Relaxed structures from a DFT study of SiMe2(NMe2)2 adsorbed on bare Rh(111)

They can include metastable forms and reference structures, such as a clean host or a free molecule. Learned potentials proposed many of the starting structures, and made any amorphous part.

A slab (C6H18N2Rh64Si), relaxed in r2SCAN+rVV10 with the first 32 atoms held:
91
Lattice="10.7142 0 0 -5.3571 9.2788 0 0 0 27" pbc="T T F"
Rh 0 1.546 5
Rh 2.679 1.546 5
Rh 5.357 1.546 5
Rh 8.036 1.546 5
Rh -1.339 3.866 5
Rh 1.339 3.866 5
Rh 4.018 3.866 5
Rh 6.696 3.866 5
Rh -2.679 6.186 5
Rh 0 6.186 5
Rh 2.679 6.186 5
Rh 5.357 6.186 5
Rh -4.018 8.506 5
Rh -1.339 8.506 5
Rh 1.339 8.506 5
Rh 4.018 8.506 5
Rh 1.339 0.773 7.187
Rh 4.018 0.773 7.187
Rh 6.696 0.773 7.187
Rh 9.375 0.773 7.187
Rh 0 3.093 7.187
Rh 2.679 3.093 7.187
Rh 5.357 3.093 7.187
Rh 8.036 3.093 7.187
Rh -1.339 5.413 7.187
Rh 1.339 5.413 7.187
Rh 4.018 5.413 7.187
Rh 6.696 5.413 7.187
Rh -2.679 7.732 7.187
Rh 0 7.732 7.187
Rh 2.679 7.732 7.187
Rh 5.357 7.732 7.187
Rh 0 0 9.329
Rh 8.028 0.001 9.329
Rh -1.344 2.331 9.332
Rh 1.332 2.328 9.331
Rh 4.013 2.322 9.329
Rh 6.694 2.327 9.331
Rh 2.671 4.645 9.324
Rh 5.355 4.644 9.325
Rh 4.013 6.962 9.329
Rh -2.68 9.274 9.326
Rh -0.007 9.275 9.325
Rh -2.678 4.657 9.358
Rh -0.009 4.659 9.359
Rh -4.007 6.954 9.354
Rh -1.345 6.952 9.388
Rh 1.319 6.954 9.354
Rh -0.007 1.547 11.484
Rh 8.027 1.546 11.488
Rh 2.672 1.557 11.486
Rh 5.347 1.556 11.489
Rh -1.344 3.856 11.487
Rh 1.344 3.853 11.476
Rh 4.01 3.862 11.479
Rh 6.68 3.854 11.47
Rh 2.692 6.191 11.471
Rh 5.327 6.192 11.472
Rh -4.04 8.529 11.477
Rh -1.353 8.536 11.47
Rh 1.342 8.527 11.472
Rh 4.009 8.517 11.487
Rh -2.701 6.192 11.662
Rh 0.008 6.196 11.658
H -1.308 3.246 13.703
H -4.129 7.926 13.831
H 1.34 8.041 13.812
H 6.855 4.349 13.928
H 5.792 5.764 13.918
H 2.233 5.928 13.919
N -2.865 6.238 13.887
N 0.155 6.295 13.882
H 1.242 4.461 13.955
H -0.385 8.355 14.038
H -2.426 8.317 14.087
C 6.729 5.361 14.321
C 1.317 5.484 14.33
C -3.211 7.607 14.344
C 0.43 7.687 14.318
Si -1.341 5.618 14.622
C -1.304 3.766 14.673
H -0.409 3.438 15.207
H 8.543 3.405 15.232
H 6.655 5.33 15.418
H 1.394 5.477 15.428
H -3.396 7.622 15.425
H 0.6 7.731 15.401
C -1.349 6.178 16.414
H -1.373 7.258 16.551
H -2.217 5.758 16.93
H -0.463 5.797 16.928

A slab (C6H18N2Rh64Si), relaxed in rev-vdW-DF2 with the first 32 atoms held:
91
Lattice="10.7806 0 0 -5.3903 9.3363 0 0 0 27.1674" pbc="T T F"
Rh 0 1.556 5.031
Rh 2.696 1.556 5.031
Rh 5.39 1.556 5.031
Rh 8.086 1.556 5.031
Rh -1.347 3.89 5.031
Rh 1.347 3.89 5.031
Rh 4.043 3.89 5.031
Rh 6.737 3.89 5.031
Rh -2.696 6.224 5.031
Rh 0 6.224 5.031
Rh 2.696 6.224 5.031
Rh 5.39 6.224 5.031
Rh -4.043 8.559 5.031
Rh -1.347 8.559 5.031
Rh 1.347 8.559 5.031
Rh 4.043 8.559 5.031
Rh 1.347 0.778 7.232
Rh 4.043 0.778 7.232
Rh 6.737 0.778 7.232
Rh 9.433 0.778 7.232
Rh 0 3.112 7.232
Rh 2.696 3.112 7.232
Rh 5.39 3.112 7.232
Rh 8.086 3.112 7.232
Rh -1.347 5.447 7.232
Rh 1.347 5.447 7.232
Rh 4.043 5.447 7.232
Rh 6.738 5.447 7.232
Rh -2.696 7.78 7.232
Rh 0 7.78 7.232
Rh 2.696 7.78 7.232
Rh 5.39 7.78 7.232
Rh 8.078 0.002 9.389
Rh 10.779 0.001 9.388
Rh -1.353 2.346 9.393
Rh 1.339 2.342 9.391
Rh 4.037 2.337 9.39
Rh 6.734 2.341 9.391
Rh -2.696 4.687 9.418
Rh -0.009 4.689 9.419
Rh 2.687 4.674 9.385
Rh 5.387 4.673 9.386
Rh -4.032 6.998 9.415
Rh 1.325 6.998 9.415
Rh 4.037 7.007 9.388
Rh -2.698 9.333 9.386
Rh -0.008 9.334 9.386
Rh -1.355 6.994 9.451
Rh 1.351 3.878 11.547
Rh 6.721 3.879 11.541
Rh 2.707 6.229 11.543
Rh 5.36 6.231 11.543
Rh -4.065 8.583 11.547
Rh -1.36 8.59 11.543
Rh 1.35 8.58 11.542
Rh -0.008 1.558 11.556
Rh 2.688 1.566 11.559
Rh 5.38 1.566 11.561
Rh 8.076 1.557 11.56
Rh -1.353 3.881 11.556
Rh 4.034 3.887 11.552
Rh 4.034 8.57 11.56
Rh -2.719 6.231 11.738
Rh 0.007 6.233 11.734
H -1.312 3.269 13.797
H -4.136 7.996 13.93
H 1.347 8.079 13.917
H 6.881 4.396 14.037
H 5.825 5.831 14.012
H 2.239 5.947 14.015
N -2.884 6.285 13.987
N 0.153 6.326 13.985
H 1.235 4.476 14.062
H -0.39 8.395 14.137
H -2.415 8.37 14.178
C 6.764 5.42 14.425
C 1.316 5.508 14.435
C -3.212 7.664 14.443
C 0.428 7.722 14.423
Si -1.355 5.646 14.729
C -1.326 3.784 14.778
H 8.571 3.42 15.325
H -0.434 3.451 15.332
H 6.683 5.398 15.53
H 1.398 5.508 15.541
H -3.394 7.687 15.533
H 0.595 7.767 15.515
C -1.363 6.198 16.534
H -1.38 7.286 16.681
H -2.241 5.776 17.048
H -0.473 5.803 17.049

A slab (C6H18N2Rh64Si), relaxed in vdW-DF2 with the first 32 atoms held:
91
Lattice="11.1738 0 0 -5.5869 9.6768 0 0 0 28.1583" pbc="T T F"
Rh 0 1.612 5.215
Rh 2.794 1.612 5.215
Rh 5.587 1.612 5.215
Rh 8.381 1.612 5.215
Rh -1.396 4.032 5.215
Rh 1.396 4.032 5.215
Rh 4.19 4.032 5.215
Rh 6.983 4.032 5.215
Rh -2.794 6.451 5.215
Rh 0 6.451 5.215
Rh 2.794 6.451 5.215
Rh 5.587 6.451 5.215
Rh -4.19 8.871 5.215
Rh -1.396 8.871 5.215
Rh 1.396 8.871 5.215
Rh 4.19 8.871 5.215
Rh 1.396 0.806 7.495
Rh 4.19 0.806 7.495
Rh 6.983 0.806 7.495
Rh 9.777 0.806 7.495
Rh 0 3.226 7.495
Rh 2.794 3.226 7.495
Rh 5.587 3.226 7.495
Rh 8.381 3.226 7.495
Rh -1.396 5.645 7.495
Rh 1.396 5.645 7.495
Rh 4.19 5.645 7.495
Rh 6.983 5.645 7.495
Rh -2.794 8.064 7.495
Rh 0 8.064 7.495
Rh 2.794 8.064 7.495
Rh 5.587 8.064 7.495
Rh 8.374 0.002 9.724
Rh 11.172 0.001 9.724
Rh -1.402 2.432 9.728
Rh 1.389 2.427 9.728
Rh 4.184 2.422 9.73
Rh 6.98 2.426 9.728
Rh 2.785 4.844 9.723
Rh 5.585 4.844 9.724
Rh 4.185 7.263 9.725
Rh -2.795 9.673 9.722
Rh -0.007 9.674 9.722
Rh -2.794 4.86 9.759
Rh -0.008 4.861 9.759
Rh -1.403 7.249 9.797
Rh -4.176 7.252 9.76
Rh 1.372 7.252 9.761
Rh -0.008 1.614 11.975
Rh 2.786 1.624 11.98
Rh 5.578 1.624 11.984
Rh 8.371 1.613 11.98
Rh -1.402 4.016 11.961
Rh 1.402 4.019 11.964
Rh 4.182 4.031 11.975
Rh 6.966 4.02 11.959
Rh 2.807 6.455 11.961
Rh 5.556 6.457 11.961
Rh -4.215 8.898 11.96
Rh -1.408 8.908 11.957
Rh 1.403 8.895 11.955
Rh 4.182 8.882 11.977
Rh -2.811 6.46 12.176
Rh 0 6.46 12.172
H -1.388 3.563 14.429
H 1.301 8.303 14.547
H 6.161 6.104 14.633
H 2.195 6.156 14.635
H -4.151 8.268 14.552
H 1.202 4.699 14.715
H 7.178 4.663 14.703
N -2.927 6.529 14.67
N 0.103 6.547 14.67
H -2.445 8.62 14.806
H -0.413 8.63 14.784
C 1.298 5.72 15.08
C 7.065 5.68 15.075
C -3.251 7.943 15.079
C 0.402 7.969 15.07
C -1.395 4.008 15.429
Si -1.408 5.885 15.442
H -0.512 3.639 15.959
H 8.9 3.625 15.954
H 0.58 8.048 16.15
H 1.422 5.712 16.173
H 6.942 5.662 16.168
H -3.438 8.01 16.158
C -1.411 6.421 17.266
H -1.419 7.502 17.414
H -2.287 6.009 17.776
H -0.528 6.023 17.775
